Relaxed point defects in NaNdSe2 (R-3m)

Each is one defect in a periodic cell, named by the atoms that it adds and removes. Nearby atoms may have rearranged, and its site needn't be the most stable one. Unless it was free, the lattice is the bulk crystal's, which may come from another functional.

As in place of one Se atom (AsNa12Nd12Se23, charge +3), relaxed in r2SCAN+rVV10:
48
Lattice="-8.4967 2.4528 -6.8797 -2.1242 -8.5848 -6.8797 -10.6209 1.2264 6.8797" pbc="T T T"
Nd -10.826 -3.154 -10.407
As -9.982 -5.749 -9.774
Se -6.474 -6.223 -8.627
Se -8.603 -2.472 -8.617
Se -12.845 -2.404 -8.592
Na -16.883 -4.986 -6.931
Na -10.669 -1.247 -6.861
Na -12.906 -4.804 -6.761
Na -14.982 -1.286 -6.816
Na -8.403 -4.848 -6.733
Se -8.519 -7.376 -5.098
Se -10.651 -3.691 -5.101
Se -6.35 -3.676 -5.07
Se -12.802 -0.036 -5.12
Se -4.174 -7.352 -4.987
Se -14.968 -3.675 -5.026
Se -8.471 0.028 -5.02
Se -19.363 -3.814 -4.81
Nd -6.059 0.783 -3.553
Nd -10.785 1.12 -3.57
Nd -14.8 -6.141 -3.416
Nd -10.619 -6.131 -3.407
Nd -6.44 -6.137 -3.411
Nd -12.789 -2.5 -3.404
Nd -8.531 -2.514 -3.419
Nd -4.242 -2.445 -3.413
Nd -14.922 1.215 -3.403
Nd -17.006 -2.457 -3.292
Se -14.887 -1.237 -1.756
Se -10.606 -1.173 -1.811
Se -12.681 2.435 -1.813
Se -12.742 -4.909 -1.717
Se -8.531 -4.926 -1.714
Se -6.382 -1.329 -1.718
Se -2.138 -1.23 -1.745
Se -16.991 2.457 -1.717
Na -10.638 -3.546 -0.05
Na -12.63 0.072 -0.087
Na -14.877 -3.634 -0.015
Na -16.951 -0.034 -0.015
Na -4.287 -0.031 0.024
Na -0.062 -0.038 -0.023
Na -8.488 -0.186 0.118
Se -12.707 -2.214 1.636
Se -14.651 1.147 1.638
Se -10.573 1.257 1.774
Se -8.541 -2.532 1.856
Nd -10.595 -1.155 3.465

As in place of one Se atom (AsNa12Nd12Se23, atomic moments summing to 0.5 μB), loosely relaxed in r2SCAN+rVV10:
48
Lattice="-8.4967 2.4528 -6.8797 -2.1242 -8.5848 -6.8797 -10.6209 1.2264 6.8797" pbc="T T T"
Nd -10.627 -3.632 -10.308
As -10.612 -6.124 -8.681
Se -6.327 -6.141 -8.673
Se -12.77 -2.427 -8.672
Se -8.477 -2.414 -8.67
Na -17.016 -4.9 -6.892
Na -12.786 -4.87 -6.92
Na -8.458 -4.887 -6.923
Na -10.619 -1.209 -6.895
Se -8.503 -7.356 -5.139
Se -4.235 -7.363 -5.087
Se -19.15 -3.695 -5.07
Se -14.895 -3.674 -5.118
Se -10.618 -3.68 -5.139
Se -6.368 -3.678 -5.116
Se -12.764 -0.013 -5.133
Se -8.498 0.018 -5.09
Nd -14.857 -6.129 -3.474
Nd -10.615 -6.128 -3.476
Nd -6.38 -6.133 -3.46
Nd -12.75 -2.455 -3.475
Nd -8.497 -2.454 -3.462
Nd -4.244 -2.449 -3.463
Nd -14.87 1.226 -3.474
Nd -17.001 -2.458 -3.437
Nd -10.658 1.207 -3.446
Nd -6.34 1.2 -3.43
Se -12.735 -4.909 -1.814
Se -8.508 -4.907 -1.804
Se -10.634 -1.253 -1.801
Se -6.362 -1.256 -1.793
Se -14.867 -1.223 -1.802
Se -2.118 -1.218 -1.812
Se -16.994 2.461 -1.812
Se -12.775 2.458 -1.799
Na -12.753 -7.354 -0.013
Na -14.855 -3.684 -0.013
Na -10.634 -3.693 -0.014
Na -6.396 -3.684 -0.02
Na -8.488 -0.063 -0.038
Na -16.992 0.013 -0.011
Na -12.744 0.005 -0.034
Na -4.242 -0.005 -0.013
Se -10.603 1.234 1.722
Se -8.508 -2.473 1.766
Se -12.75 -2.441 1.763
Se -14.861 1.221 1.762
Nd -10.618 -1.219 3.41
